Relaxed crystal structures

Hf4AuC2N (R-3m), relaxed in PBEsol:
{"group": "R-3m", "cell": {"a": 3.242, "c": 36.691}, "sites": [["Hf", "6c", 0, 0, 0.1306], ["Hf", "6c", 0, 0, 0.3939], ["Au", "3a", 0, 0, 0], ["C", "6c", 0, 0, 0.2388], ["N", "3b", 0, 0, 0.5]]}
